Relaxed structures: Fddd RuGa2(010) on Pnma Ca2Ge(100)

2 cells of RuGa2(010) on 1 of Ca2Ge(100), with [100] along [010]; the film is strained by +3.8% and +2.3% in the plane and −1.9% along its normal. The learned potential PET-MAD placed the film on the substrate, for up to three pairs of terminations. DFT then relaxed up to 6 Å on each side of the interface, with the rest of the substrate held and the rest of the film rigid, and the same atoms of each slab alone.

The interface (24 Ca, 44 Ga, 12 Ge and 22 Ru atoms), relaxed in r2SCAN+rVV10:
102
Lattice="4.8228 0 0 0 8.9986 0 0 0 57.6" pbc="T T F"
Ca 1.204 7.314 6.814
Ca 1.201 3.648 7.288
Ge 3.615 5.561 7.91
Ge 1.206 0.964 8.382
Ca 3.618 8.479 9.008
Ca 3.62 2.901 9.894
Ca 1.208 6.122 10.261
Ca 1.205 0.69 11.348
Ge 3.617 8.071 12.002
Ge 1.206 3.572 12.055
Ca 3.617 5.186 12.757
Ca 3.617 1.605 13.791
Ca 1.206 7.394 14.073
Ca 1.206 3.813 15.107
Ge 3.617 5.427 15.809
Ge 1.206 0.927 15.863
Ca 3.617 8.312 16.565
Ca 3.617 2.895 17.599
Ca 1.206 6.104 17.88
Ca 1.206 0.687 18.915
Ge 3.617 8.071 19.617
Ge 1.206 3.572 19.67
Ca 3.617 5.186 20.373
Ca 3.617 1.605 21.407
Ca 1.206 7.394 21.688
Ca 1.206 3.813 22.723
Ge 3.617 5.427 23.425
Ge 1.213 0.942 23.527
Ca 3.623 8.31 24.181
Ca 3.606 2.801 25.155
Ca 1.211 6.084 25.525
Ca 1.164 0.442 26.768
Ge 3.602 7.944 27.064
Ge 1.193 3.41 27.186
Ca 3.678 5.245 28.047
Ca 3.457 1.827 28.617
Ga 4.215 8.029 29.631
Ga 1.469 3.825 29.752
Ru 0.616 1.343 30.431
Ru 2.917 5.841 30.521
Ga 1.776 8.116 30.825
Ga 4.082 3.6 31.051
Ga 0.516 5.895 31.456
Ga 2.971 1.325 31.557
Ru 1.74 3.589 32.311
Ru 4.14 8.1 32.277
Ga 0.531 1.337 32.944
Ga 2.959 5.848 32.994
Ga 1.735 8.094 33.591
Ga 4.152 3.584 33.665
Ru 2.933 1.337 34.266
Ru 0.542 5.846 34.255
Ga 1.738 3.592 34.91
Ga 4.15 8.091 34.91
Ga 0.531 1.344 35.616
Ga 2.942 5.843 35.616
Ru 4.151 3.594 36.263
Ru 1.739 8.093 36.263
Ga 2.946 1.343 36.911
Ga 0.535 5.842 36.911
Ga 1.742 3.592 37.618
Ga 4.154 8.091 37.618
Ru 0.533 1.343 38.265
Ru 2.945 5.843 38.265
Ga 4.15 3.592 38.913
Ga 1.738 8.091 38.913
Ga 2.942 1.344 39.619
Ga 0.531 5.843 39.619
Ru 1.739 3.594 40.266
Ru 4.151 8.093 40.266
Ga 0.535 1.343 40.913
Ga 2.946 5.842 40.913
Ga 4.154 3.592 41.621
Ga 1.742 8.091 41.621
Ru 2.945 1.343 42.268
Ru 0.533 5.843 42.268
Ga 1.738 3.592 42.916
Ga 4.15 8.091 42.916
Ga 0.531 1.344 43.622
Ga 2.942 5.843 43.622
Ru 4.151 3.594 44.269
Ru 1.739 8.093 44.269
Ga 2.946 1.343 44.916
Ga 0.535 5.842 44.916
Ga 1.742 3.592 45.624
Ga 4.154 8.091 45.624
Ru 0.537 1.343 46.241
Ru 2.949 5.842 46.241
Ga 4.149 3.589 46.911
Ga 1.738 8.088 46.911
Ga 2.945 1.341 47.603
Ga 0.533 5.84 47.603
Ru 1.74 3.589 48.17
Ru 4.152 8.088 48.17
Ga 0.539 1.339 49.039
Ga 2.951 5.838 49.039
Ga 4.164 3.589 49.674
Ga 1.752 8.088 49.674
Ru 2.957 1.338 50.073
Ru 0.545 5.837 50.073
Ga 1.751 3.586 50.782
Ga 4.162 8.085 50.782

The strained slab of Fddd RuGa2(010) alone (44 Ga and 22 Ru atoms), relaxed in r2SCAN+rVV10:
66
Lattice="4.8228 0 0 0 8.9986 0 0 0 34.56" pbc="T T F"
Ga 1.745 3.569 6.749
Ga 4.156 8.068 6.749
Ru 0.534 1.323 7.412
Ru 2.946 5.822 7.412
Ga 4.154 3.574 7.926
Ga 1.743 8.073 7.926
Ga 2.945 1.325 8.456
Ga 0.534 5.824 8.456
Ru 1.738 3.574 9.362
Ru 4.149 8.073 9.362
Ga 0.533 1.324 9.922
Ga 2.944 5.823 9.922
Ga 4.149 3.574 10.645
Ga 1.738 8.073 10.645
Ru 2.943 1.325 11.268
Ru 0.532 5.824 11.268
Ga 1.737 3.574 11.925
Ga 4.149 8.073 11.925
Ga 0.53 1.326 12.63
Ga 2.941 5.825 12.63
Ru 4.15 3.576 13.278
Ru 1.738 8.075 13.278
Ga 2.945 1.325 13.925
Ga 0.534 5.825 13.925
Ga 1.741 3.574 14.632
Ga 4.153 8.073 14.632
Ru 0.532 1.326 15.28
Ru 2.943 5.825 15.28
Ga 4.149 3.574 15.928
Ga 1.737 8.073 15.928
Ga 2.941 1.326 16.633
Ga 0.53 5.825 16.633
Ru 1.738 3.576 17.281
Ru 4.15 8.075 17.281
Ga 0.534 1.325 17.928
Ga 2.945 5.825 17.928
Ga 4.153 3.574 18.635
Ga 1.741 8.073 18.635
Ru 2.943 1.326 19.283
Ru 0.532 5.825 19.283
Ga 1.737 3.574 19.931
Ga 4.149 8.073 19.931
Ga 0.53 1.326 20.636
Ga 2.941 5.825 20.636
Ru 4.15 3.576 21.284
Ru 1.738 8.075 21.284
Ga 2.945 1.325 21.931
Ga 0.534 5.825 21.931
Ga 1.741 3.574 22.638
Ga 4.153 8.073 22.638
Ru 0.536 1.325 23.255
Ru 2.948 5.824 23.255
Ga 4.148 3.571 23.925
Ga 1.737 8.071 23.925
Ga 2.943 1.323 24.618
Ga 0.532 5.822 24.618
Ru 1.739 3.571 25.184
Ru 4.151 8.07 25.184
Ga 0.538 1.321 26.053
Ga 2.95 5.821 26.053
Ga 4.163 3.571 26.688
Ga 1.751 8.07 26.688
Ru 2.955 1.32 27.087
Ru 0.544 5.82 27.087
Ga 1.75 3.568 27.796
Ga 4.161 8.067 27.796
